Relaxed point defects in Ba2SO5 (P21/c)

Each is one defect in a periodic cell, named by the atoms that it adds and removes. Nearby atoms may have rearranged, and its site needn't be the most stable one. Unless it was free, the lattice is the bulk crystal's, which may come from another functional.

O in place of one S atom (Ba16O41S7, charge -2), loosely relaxed in r2SCAN:
64
Lattice="7.6253 0 7.1907 2.5082 7.7821 -7.1736 -2.5082 7.7821 7.1736" pbc="T T T"
Ba 2.761 9.353 -4.227
O 2.389 5.681 -4.081
Ba 5.787 6.893 -1.979
O 2.004 8.004 -1.613
Ba 1.567 2.7 -0.683
O 8.433 7.451 -0.749
O 1.171 5.995 -0.585
Ba 1.56 10.657 -0.559
S 2.05 7.158 -0.399
O 1.139 13.672 -0.438
O 6.259 5.038 -0.135
O 3.441 6.712 -0.149
O 6.565 8.72 0.093
S 7.988 8.383 0.324
O 3.835 10.526 0.372
O 1.617 7.979 0.759
O 0.738 3.48 1.405
Ba 4.43 4.755 1.647
O 8.13 7.66 1.62
Ba 4.709 12.56 1.641
Ba 4.281 8.608 1.967
O 0.714 11.505 1.966
O 7.247 4.047 2.799
O 7.294 11.831 2.909
Ba 0.331 8.811 3.046
O -0.045 5.994 3.098
O 0.841 4.941 3.217
S 0.804 12.327 3.199
O 5.121 6.584 3.433
O 2.195 12.782 3.399
O 2.107 5.395 3.479
O 5.383 2.862 3.743
O 5.392 10.591 3.695
O 2.591 1.128 3.805
O 2.595 8.908 3.847
S 6.804 3.214 3.942
S 6.788 10.972 4.003
Ba 7.432 6.716 4.157
O 7.613 9.769 4.162
O 0.44 11.452 4.339
O 0.366 3.546 4.674
O 6.971 4.027 5.172
Ba 3.444 6.894 5.323
O 6.813 11.776 5.256
Ba 2.85 3.081 5.481
Ba 3.076 10.8 5.536
O -0.529 7.825 5.575
O 6.099 7.628 6.459
S -0.466 7.05 6.847
O 3.928 4.994 7.003
O 0.927 6.615 7.087
O 4.225 8.858 7.329
O 1.415 10.471 7.34
O 6.301 1.806 7.511
S 5.627 8.46 7.588
O 6.471 9.656 7.756
Ba 6.056 12.731 7.788
Ba 6.329 4.914 7.876
O -0.883 7.941 7.946
O 5.692 7.636 8.824
Ba 1.742 8.665 9.147
O 2.599 6.644 10.585
O 5.117 9.773 11.217
Ba 4.877 6.664 11.377

O in place of one S atom (Ba16O41S7, charge -4), loosely relaxed in r2SCAN:
64
Lattice="7.6253 0 7.1907 2.5082 7.7821 -7.1736 -2.5082 7.7821 7.1736" pbc="T T T"
Ba 2.933 9.524 -4.166
O 2.422 5.676 -4.131
Ba 5.764 6.79 -1.996
O 2.103 7.977 -1.78
Ba 1.578 2.622 -0.7
O 8.415 7.398 -0.703
O 1.164 6.082 -0.639
Ba 1.766 10.76 -0.634
S 2.056 7.239 -0.502
O 1.122 13.628 -0.387
O 3.423 6.779 -0.154
O 6.2 5.018 -0.052
O 6.458 8.441 0.229
S 7.923 8.278 0.396
O 1.585 8.175 0.542
O 3.922 10.456 0.596
O 0.716 3.464 1.271
Ba 4.169 4.737 1.663
O 8.191 7.579 1.68
Ba 4.798 12.517 1.684
O 0.69 11.455 1.963
Ba 4.126 8.474 2.082
O 2.077 6.205 2.662
O 7.405 4.003 2.868
O -0.329 6.292 2.865
O 7.312 11.804 2.924
Ba 0.361 8.753 2.954
S 0.81 12.306 3.172
O 2.215 12.74 3.337
O 5.107 6.472 3.49
O 5.132 14.347 3.485
O 0.947 6.103 3.565
O 5.426 2.882 3.656
O 2.793 1.064 3.79
O 5.45 10.531 3.77
S 6.842 3.181 3.954
O 2.556 8.951 3.981
S 6.841 10.947 4.036
Ba 7.403 6.693 4.174
O 7.703 9.771 4.192
O 0.446 11.485 4.349
O 0.836 3.352 4.842
O 6.958 3.961 5.207
Ba 3.155 6.654 5.176
O 6.881 11.774 5.275
O -0.502 7.758 5.636
Ba 3.054 10.788 5.581
Ba 3.06 2.835 5.722
O 6.139 7.581 6.519
S -0.474 7 6.911
O 3.92 4.981 6.998
O 4.083 8.716 7.039
O 0.906 6.538 7.18
O 1.405 10.414 7.405
O 6.079 1.788 7.528
S 5.463 8.44 7.506
O 6.195 9.709 7.679
Ba 6.027 12.649 7.789
Ba 6.44 4.934 7.91
O -0.891 7.898 7.997
O 5.38 7.736 8.803
Ba 1.898 8.591 9.144
O 5.093 9.699 11.259
Ba 4.932 6.655 11.406

O in place of one S atom (Ba16O41S7, charge -3, atomic moments summing to 0.9 μB), loosely relaxed in r2SCAN:
64
Lattice="7.6253 0 7.1907 2.5082 7.7821 -7.1736 -2.5082 7.7821 7.1736" pbc="T T T"
Ba 2.825 9.391 -4.181
O 2.396 5.715 -4.082
O 3.066 11.057 -2.387
Ba 5.808 6.856 -1.982
O 2.035 7.966 -1.647
Ba 1.568 2.682 -0.655
O 8.441 7.419 -0.731
O 1.174 5.999 -0.569
Ba 1.636 10.654 -0.569
S 2.062 7.158 -0.409
O 1.158 13.656 -0.439
O 6.259 5.024 -0.094
O 3.449 6.706 -0.14
O 6.531 8.596 0.145
S 7.973 8.327 0.356
O 3.869 10.489 0.527
O 1.633 8.023 0.713
O 0.68 3.49 1.376
O 8.154 7.604 1.644
Ba 4.387 4.747 1.672
Ba 4.722 12.542 1.662
Ba 4.223 8.557 2.027
O 0.69 11.515 1.994
O 7.315 4.044 2.827
O -0.206 6.219 2.833
O 7.284 11.798 2.91
Ba 0.331 8.836 2.992
O 0.826 5.28 3.105
O 2.077 5.88 3.067
S 0.792 12.35 3.214
O 2.192 12.789 3.399
O 5.125 6.545 3.481
O 5.142 14.39 3.451
O 5.431 2.847 3.714
O 2.7 1.078 3.789
O 5.382 10.59 3.751
O 2.565 8.938 3.904
S 6.843 3.206 3.951
S 6.79 10.95 4.019
Ba 7.441 6.713 4.182
O 7.6 9.737 4.164
O 0.421 11.504 4.372
O 6.976 4.01 5.189
Ba 3.348 6.807 5.29
O 6.859 11.764 5.264
Ba 3.034 10.818 5.544
Ba 2.874 2.951 5.601
O -0.489 7.799 5.574
O 6.095 7.607 6.496
S -0.444 7.033 6.85
O 3.894 4.995 7.002
O 0.945 6.59 7.101
O 4.17 8.873 7.179
O 1.404 10.465 7.384
O 6.227 1.784 7.526
S 5.549 8.483 7.553
O 6.385 9.684 7.725
Ba 6.07 12.694 7.79
Ba 6.331 4.917 7.87
O -0.86 7.927 7.942
O 5.504 7.729 8.826
Ba 1.822 8.626 9.144
O 5.158 9.766 11.241
Ba 4.927 6.64 11.378

Ba in place of one O atom (Ba17O39S8, charge +2), loosely relaxed in r2SCAN:
64
Lattice="7.6253 0 7.1907 2.5082 7.7821 -7.1736 -2.5082 7.7821 7.1736" pbc="T T T"
O 2.522 5.697 -4.134
Ba 2.862 9.009 -4.078
Ba 5.761 6.795 -1.963
O 1.996 7.833 -1.611
O 8.436 7.639 -0.781
Ba 1.553 2.941 -0.629
O 1.136 5.825 -0.593
Ba 1.194 10.186 -0.464
S 2.032 6.97 -0.392
O 0.992 13.844 -0.406
O 3.419 6.547 -0.145
O 3.647 10.637 -0.106
O 6.532 8.551 0.327
S 8.014 8.422 0.403
O 1.135 0.47 0.69
O 1.579 7.805 0.752
Ba 4.638 4.768 1.625
O 8.384 7.677 1.624
O 0.655 3.813 1.742
Ba 4.202 8.689 1.786
O 0.753 11.46 1.926
Ba 4.651 12.448 1.959
O 7.292 11.864 2.834
O 7.392 4.109 2.867
O -0.145 5.831 2.874
S 0.712 4.581 3.044
Ba 0.261 8.741 3.082
O 5.249 6.79 3.189
S 0.846 12.274 3.168
O 2.139 5.064 3.286
O 2.261 12.654 3.409
O 5.08 14.376 3.416
O 5.519 2.796 3.591
O 2.584 8.878 3.709
O 5.571 10.485 3.792
O 2.645 1.272 3.898
S 6.888 3.239 3.944
S 6.949 10.979 3.973
Ba 7.512 6.698 4.065
O 7.898 9.85 4.076
O 0.4 11.426 4.297
Ba 3.71 7.059 5.045
O 6.806 4.05 5.193
O 7.056 11.79 5.219
Ba 2.982 10.742 5.535
Ba 3.687 2.7 5.656
O -0.398 7.89 5.699
Ba 1.103 4.976 5.909
O 6.119 7.651 6.481
O 3.505 5.051 6.828
O 3.844 12.754 6.912
S -0.703 7.273 7.017
O 4.175 8.863 7.23
O 1.308 10.51 7.396
O 6.098 1.986 7.568
S 5.542 8.458 7.594
Ba 6.014 5.022 7.733
O 0.562 6.848 7.674
Ba 6.121 12.75 7.746
O 6.378 9.642 7.86
O 5.509 7.604 8.806
Ba 1.861 8.708 9.155
O 5.247 9.851 11.327
Ba 4.835 6.775 11.394

Ba in place of one O atom (Ba17O39S8, charge +1, atomic moments summing to 0.4 μB), relaxed in r2SCAN:
64
Lattice="7.6253 0 7.1907 2.5082 7.7821 -7.1736 -2.5082 7.7821 7.1736" pbc="T T T"
O 2.496 5.679 -4.108
Ba 2.818 9.17 -4.045
Ba 5.766 6.795 -1.975
O 2.054 7.838 -1.623
O 8.465 7.618 -0.76
Ba 1.564 2.927 -0.622
O 1.182 5.824 -0.628
S 2.083 6.963 -0.413
Ba 1.264 10.198 -0.442
O 0.988 13.834 -0.376
O 3.468 6.526 -0.174
O 3.744 10.659 0.06
S 8.044 8.388 0.431
O 6.56 8.493 0.381
O 1.192 0.461 0.725
O 1.639 7.784 0.74
Ba 4.681 4.774 1.631
O 8.445 7.652 1.647
O 0.698 3.894 1.705
Ba 4.193 8.657 1.834
O 0.74 11.458 1.946
Ba 4.639 12.497 1.871
O -0.132 5.956 2.721
O 7.368 4.081 2.867
S 0.816 4.771 2.944
O 7.271 11.799 2.862
O 2.233 5.329 3.025
Ba 0.255 8.754 3.042
O 5.288 6.757 3.224
S 0.837 12.272 3.185
O 2.249 12.665 3.414
O 5.092 14.417 3.43
O 5.497 2.8 3.655
O 2.554 8.873 3.742
O 5.431 10.536 3.752
O 2.625 1.29 3.907
S 6.879 3.229 3.968
S 6.839 10.926 3.987
Ba 7.541 6.712 4.088
O 7.683 9.724 4.097
O 0.41 11.416 4.317
Ba 3.687 7.02 5.056
O 6.847 4.053 5.208
O 6.947 11.722 5.239
Ba 2.987 10.749 5.527
O -0.415 7.868 5.699
Ba 3.627 2.659 5.757
Ba 1.028 4.917 5.765
O 6.095 7.611 6.51
O 3.561 5.017 6.8
O 3.866 12.764 6.902
S -0.687 7.256 7.028
O 4.147 8.855 7.202
O 1.313 10.524 7.411
O 6.109 1.963 7.592
O 0.592 6.811 7.639
S 5.51 8.452 7.594
Ba 6.006 5.007 7.731
O 6.348 9.636 7.838
Ba 6.128 12.714 7.753
O 5.446 7.627 8.823
Ba 1.827 8.724 9.176
O 5.235 9.836 11.339
Ba 4.844 6.707 11.399

S in place of one O atom (Ba16O39S9, charge -2), relaxed in r2SCAN:
64
Lattice="7.6253 0 7.1907 2.5082 7.7821 -7.1736 -2.5082 7.7821 7.1736" pbc="T T T"
O 2.435 5.736 -4.049
Ba 2.831 8.505 -3.992
O 5.103 8.743 -3.042
Ba 6.004 6.783 -1.902
O 1.862 7.914 -1.59
Ba 1.678 10.88 -0.865
Ba 1.578 2.999 -0.615
O 8.477 7.605 -0.592
O 1.081 13.636 -0.471
O 1.125 5.979 -0.368
S 1.996 7.172 -0.315
O 3.4 6.754 -0.108
O 3.832 10.697 0.179
O 6.66 8.873 0.319
S 8.052 8.445 0.558
O 1.605 8.104 0.757
O 1.697 15.212 1.243
Ba 4.686 4.811 1.607
Ba 4.7 12.723 1.577
O 8.106 7.58 1.768
Ba 4.168 8.779 1.932
O 0.847 11.647 1.922
O 1.625 2.626 1.957
S 1.201 3.863 2.795
O 7.213 11.869 2.794
O 7.291 4.203 2.936
Ba 0.18 9.053 2.876
S 0.869 12.392 3.205
O 2.541 4.419 3.293
O 4.961 6.741 3.313
O 2.242 12.843 3.484
S -0.052 6.244 3.566
O 5.478 2.834 3.716
O 5.353 10.663 3.683
O 2.492 8.975 3.764
S 6.756 11.061 3.939
S 6.84 3.309 4.027
O 0.571 3.234 4.05
O 7.595 9.864 4.126
Ba 7.151 6.819 4.265
O 0.443 11.482 4.291
Ba 2.875 6.701 4.926
O 6.822 11.906 5.16
O 6.832 4.098 5.284
Ba 3.087 10.75 5.479
Ba 3.185 2.966 5.607
O -0.888 8.132 6.127
O 6.096 7.709 6.538
O 3.932 5.146 6.941
O 0.864 6.647 6.944
S -0.565 7.012 7.027
O 3.937 12.716 7.011
O 4.022 8.804 7.115
O 1.37 10.626 7.266
S 5.413 8.567 7.531
O 6.152 9.844 7.667
Ba 6.179 12.719 7.817
O 6.437 1.813 7.894
Ba 6.178 5.205 8.006
O 5.424 7.86 8.831
Ba 1.566 8.815 9.191
O 2.565 6.789 10.471
O 5.243 9.943 11.351
Ba 4.822 6.971 11.48

S in place of one O atom (Ba16O39S9, charge -4), loosely relaxed in r2SCAN:
64
Lattice="7.6253 0 7.1907 2.5082 7.7821 -7.1736 -2.5082 7.7821 7.1736" pbc="T T T"
O 2.434 5.851 -3.875
Ba 2.747 8.915 -3.923
O 5.14 8.714 -3.098
O 2.953 10.738 -2.354
Ba 6.014 6.832 -1.896
O 1.84 7.934 -1.576
Ba 1.705 3.059 -0.681
O 8.505 7.667 -0.6
Ba 1.515 10.712 -0.606
O 1.076 5.955 -0.501
O 1.078 13.634 -0.544
S 1.976 7.115 -0.361
O 3.377 6.661 -0.194
O 6.584 8.813 0.273
S 8.003 8.493 0.529
O 3.717 10.703 0.587
O 1.628 7.972 0.787
O 1.582 15.147 1.26
Ba 4.644 4.8 1.581
Ba 4.693 12.775 1.592
O 1.758 2.474 1.763
O 8.103 7.652 1.752
Ba 4.175 8.705 1.981
O 0.765 11.802 1.982
S 1.49 4.007 2.222
Ba 0.221 9.096 2.843
O 7.235 11.873 2.823
O 7.37 4.203 2.912
O 2.642 4.333 3.276
S 0.873 12.515 3.272
S 0.001 6.261 3.364
O 5.011 6.667 3.38
O 2.263 12.942 3.484
O 5.542 2.82 3.641
O 5.309 10.726 3.632
O 2.483 8.932 3.813
S 6.722 11.054 3.936
S 6.887 3.296 3.984
O 7.479 9.807 4.1
Ba 7.231 6.799 4.261
O 0.535 11.543 4.339
Ba 2.83 6.587 4.888
O 6.865 4.075 5.245
O 6.789 11.866 5.175
Ba 3.169 10.776 5.441
Ba 2.762 2.947 5.592
O -0.922 8.152 6.152
O 6.21 7.666 6.592
O 3.904 5.164 6.937
O 0.833 6.697 6.979
S -0.613 7.016 7.046
O 4.099 8.77 6.974
O 3.976 12.74 7.021
O 1.512 10.592 7.228
S 5.448 8.544 7.506
O 6.175 9.831 7.659
Ba 6.206 12.814 7.817
O 6.293 1.927 7.855
Ba 6.164 5.084 7.94
O 5.357 7.884 8.821
Ba 1.54 8.8 9.182
O 2.618 6.797 10.537
O 5.306 9.938 11.315
Ba 4.902 6.926 11.463

S in place of one O atom (Ba16O39S9, charge -1, atomic moments summing to 0.7 μB), loosely relaxed in r2SCAN:
64
Lattice="7.6253 0 7.1907 2.5082 7.7821 -7.1736 -2.5082 7.7821 7.1736" pbc="T T T"
O 2.467 5.809 -4.095
Ba 2.815 8.637 -4.075
O 5.11 8.798 -3.266
Ba 5.885 6.83 -1.918
O 1.943 7.907 -1.594
O 8.457 7.562 -0.67
Ba 1.596 10.696 -0.655
Ba 1.542 2.854 -0.574
O 1.131 5.98 -0.396
O 1.135 13.769 -0.433
S 2.01 7.16 -0.31
O 3.403 6.738 -0.048
O 3.825 2.814 0.192
O 6.6 8.746 0.275
O 3.817 10.605 0.259
S 8.022 8.396 0.477
O 1.583 8.097 0.75
Ba 4.668 4.805 1.638
Ba 4.656 12.64 1.618
O 8.15 7.566 1.703
O 0.952 3.233 1.944
Ba 4.194 8.727 1.999
O 0.769 11.623 1.954
O 7.23 11.879 2.82
O 7.3 4.152 2.898
Ba 0.187 9.056 2.954
S 1.106 4.103 3.182
S 0.838 12.419 3.208
O 2.573 4.371 3.416
S -0.001 6.182 3.415
O 5.012 6.695 3.382
O 2.235 12.821 3.451
O 5.476 2.827 3.738
O 5.405 10.635 3.748
O 2.483 8.963 3.812
S 6.854 3.276 4.007
S 6.811 11.043 3.964
O 7.674 9.857 4.108
Ba 7.253 6.777 4.235
O 0.385 11.566 4.329
O 0.631 3.271 4.355
Ba 3.049 6.739 5.059
O 6.911 11.873 5.196
O 6.897 4.078 5.258
Ba 3.035 10.761 5.518
Ba 3.162 2.871 5.664
O -0.651 8.069 5.734
O 6.056 7.638 6.486
O 3.883 5.062 6.947
S -0.498 7.162 6.893
O 3.895 12.749 6.981
O 0.91 6.739 7.052
O 4.08 8.842 7.158
S 5.473 8.517 7.522
O 6.281 9.752 7.656
O 6.342 1.817 7.762
Ba 6.154 12.72 7.771
Ba 6.144 5.061 7.873
O -0.872 7.945 8.095
O 5.482 7.785 8.81
Ba 1.721 8.731 9.162
O 2.544 6.696 10.547
O 5.239 9.894 11.323
Ba 4.805 6.855 11.432

S in place of one O atom (Ba16O39S9, charge -3, atomic moments summing to 0.7 μB), relaxed in r2SCAN:
64
Lattice="7.6253 0 7.1907 2.5082 7.7821 -7.1736 -2.5082 7.7821 7.1736" pbc="T T T"
O 2.411 5.789 -3.963
Ba 2.804 8.684 -3.926
O 5.162 8.676 -3.104
O 3.045 10.824 -2.664
Ba 6.05 6.798 -1.893
O 1.867 7.931 -1.547
Ba 1.614 10.789 -0.782
Ba 1.609 3.034 -0.61
O 8.525 7.638 -0.601
O 1.1 13.657 -0.525
O 1.119 5.952 -0.435
S 1.999 7.131 -0.312
O 3.403 6.695 -0.127
O 6.638 8.844 0.264
O 3.777 10.671 0.394
S 8.044 8.479 0.527
O 1.622 8.005 0.809
O 1.61 15.262 1.196
Ba 4.723 4.801 1.608
Ba 4.671 12.73 1.574
O 8.114 7.633 1.75
O 1.689 2.582 1.918
Ba 4.18 8.739 1.969
O 0.799 11.708 1.977
S 1.3 3.979 2.518
O 7.205 11.854 2.794
O 7.318 4.189 2.923
Ba 0.192 9.064 2.877
O 2.583 4.458 3.239
S 0.848 12.447 3.259
S -0.02 6.221 3.423
O 5.003 6.699 3.369
O 2.227 12.894 3.512
O 5.491 2.834 3.703
O 5.294 10.726 3.668
O 2.478 8.958 3.795
S 6.714 11.059 3.933
S 6.851 3.302 4.017
O 7.483 9.819 4.112
Ba 7.217 6.818 4.265
O 0.455 11.515 4.341
Ba 2.859 6.654 4.916
O 6.809 11.895 5.157
O 6.85 4.102 5.267
Ba 2.895 2.947 5.546
Ba 3.092 10.772 5.467
O -0.87 8.15 6.063
O 6.177 7.67 6.577
O 3.882 5.148 6.92
O 0.859 6.707 6.974
S -0.581 7.049 7.003
O 4.09 8.801 7.009
O 3.988 12.712 7.019
O 1.413 10.623 7.275
S 5.45 8.557 7.511
O 6.199 9.829 7.658
Ba 6.224 12.766 7.814
O 6.378 1.886 7.858
Ba 6.127 5.124 7.938
O 5.375 7.884 8.823
Ba 1.575 8.785 9.183
O 2.607 6.773 10.494
O 5.256 9.938 11.352
Ba 4.863 6.931 11.456

S in place of one O atom (Ba16O39S9, charge -5, atomic moments summing to 0.7 μB), loosely relaxed in r2SCAN:
64
Lattice="7.6253 0 7.1907 2.5082 7.7821 -7.1736 -2.5082 7.7821 7.1736" pbc="T T T"
O 2.386 5.895 -3.888
Ba 2.724 9.02 -3.945
O 5.077 8.694 -3.082
O 2.868 10.741 -2.272
Ba 5.973 6.853 -1.846
O 1.891 7.939 -1.587
Ba 1.677 3.01 -0.658
O 8.491 7.655 -0.622
O 1.049 13.609 -0.566
O 1.133 5.939 -0.548
Ba 1.455 10.679 -0.531
S 2.014 7.107 -0.382
O 3.417 6.663 -0.196
O 6.602 8.834 0.277
S 8.02 8.497 0.509
O 3.642 10.732 0.662
O 1.648 7.948 0.772
O 1.53 15.149 1.22
Ba 4.669 12.775 1.617
Ba 4.54 4.763 1.676
O 8.136 7.67 1.737
O 1.835 2.455 1.753
Ba 4.178 8.7 1.971
O 0.725 11.83 2.004
S 1.302 3.989 2.131
Ba 0.229 9.113 2.834
O 7.234 11.856 2.832
O 7.423 4.155 2.908
S -0.032 6.252 3.252
S 0.823 12.558 3.285
O 5.112 6.756 3.361
O 2.211 12.992 3.5
O 5.634 2.697 3.591
O 3.004 4.456 3.604
O 5.299 10.719 3.635
O 2.467 8.977 3.77
S 6.711 11.042 3.943
S 6.939 3.238 3.967
O 7.464 9.793 4.114
Ba 7.292 6.786 4.253
O 0.48 11.602 4.362
Ba 2.89 6.604 4.916
O 6.855 4.025 5.22
O 6.774 11.856 5.181
Ba 3.124 10.826 5.418
Ba 2.719 2.959 5.599
O -0.911 8.106 6.096
O 6.345 7.628 6.695
O 4.237 8.784 6.728
O 3.871 5.184 6.992
O 0.806 6.652 6.988
S -0.636 6.988 7.023
O 3.946 12.74 7.038
O 1.526 10.535 7.215
S 5.485 8.559 7.46
O 6.222 9.838 7.649
O 6.326 1.923 7.804
Ba 6.169 12.813 7.802
Ba 6.166 5.061 7.916
O 5.194 7.975 8.781
Ba 1.499 8.793 9.219
O 2.579 6.77 10.594
O 5.392 9.912 11.336
Ba 4.882 6.916 11.434

S in place of one O atom (Ba16O39S9, charge +1, atomic moments summing to 0.7 μB), loosely relaxed in r2SCAN:
64
Lattice="7.6253 0 7.1907 2.5082 7.7821 -7.1736 -2.5082 7.7821 7.1736" pbc="T T T"
Ba 2.787 8.853 -4.151
O 2.45 5.809 -4.103
O 5.088 8.87 -3.356
Ba 5.711 6.89 -1.821
O 1.961 7.916 -1.582
Ba 1.138 2.744 -0.661
O 8.523 7.595 -0.735
Ba 1.519 10.601 -0.565
O 1.111 5.926 -0.507
O 1.112 13.685 -0.513
S 2.003 7.087 -0.347
O 6.348 5.024 -0.158
O 3.392 6.634 -0.107
O 6.657 8.858 0.108
O 3.812 10.533 0.162
S 8.049 8.448 0.38
O 1.587 7.945 0.786
O 8.111 7.647 1.63
Ba 4.546 12.495 1.569
Ba 4.623 4.873 1.728
Ba 4.27 8.618 1.852
O 0.719 3.775 1.963
O 0.762 11.574 2.018
O 7.219 4.098 2.823
O 7.474 11.943 2.883
O -0.061 5.768 3.096
Ba 0.361 8.927 3.094
S 0.809 4.584 3.213
S 0.733 12.359 3.288
O 2.211 5.002 3.444
O 5.656 10.465 3.372
O 5.064 6.682 3.463
O 5.02 14.318 3.484
O 5.334 2.83 3.619
O 2.12 12.702 3.672
O 2.688 9.058 3.763
S 6.724 3.231 3.91
S 6.954 10.972 3.862
O 7.878 9.853 4.082
Ba 7.367 6.737 4.196
O 0.388 3.716 4.339
O 0.108 11.519 4.325
O 6.753 4.03 5.17
O 6.734 11.694 5.15
Ba 3.307 6.993 5.287
Ba 3.695 10.858 5.277
Ba 3.04 3.046 5.498
O -0.614 7.904 5.575
O 6.105 7.638 6.487
S -0.526 7.089 6.822
O 3.786 5.084 7.012
O 0.867 6.668 7.064
S 1.417 10.275 7.097
O 4.262 8.915 7.338
S 5.649 8.498 7.608
O 6.398 1.86 7.707
Ba 6.099 5.076 7.768
O 6.525 9.675 7.761
Ba 6.148 12.773 7.826
O -0.977 7.938 7.945
O 5.697 7.682 8.857
Ba 1.811 8.447 9.303
O 5.062 9.816 11.255
Ba 4.896 6.667 11.383
